Relaxed structures from a DFT study of the gas-phase silylation MoCl5 + Si2H6 → Mo(SiH3)Cl4 + SiH3Cl

They can include metastable forms and fragments. Learned potentials proposed many of the starting structures.

A free molecule (4 Cl, 3 H, 1 Mo and 1 Si atoms, doublet), relaxed in ωB97X-D3(BJ):
9
pbc="F F F"
Mo 0.26 1.119 0.261
Cl 2.166 1.67 1.213
Cl -1.272 2.667 -0.249
Cl 0.858 0.842 -1.913
Cl -0.954 0.347 2.018
Si -0.17 -1.34 -0.248
H 0.818 -1.898 -1.197
H -0.189 -2.172 0.975
H -1.517 -1.234 -0.859
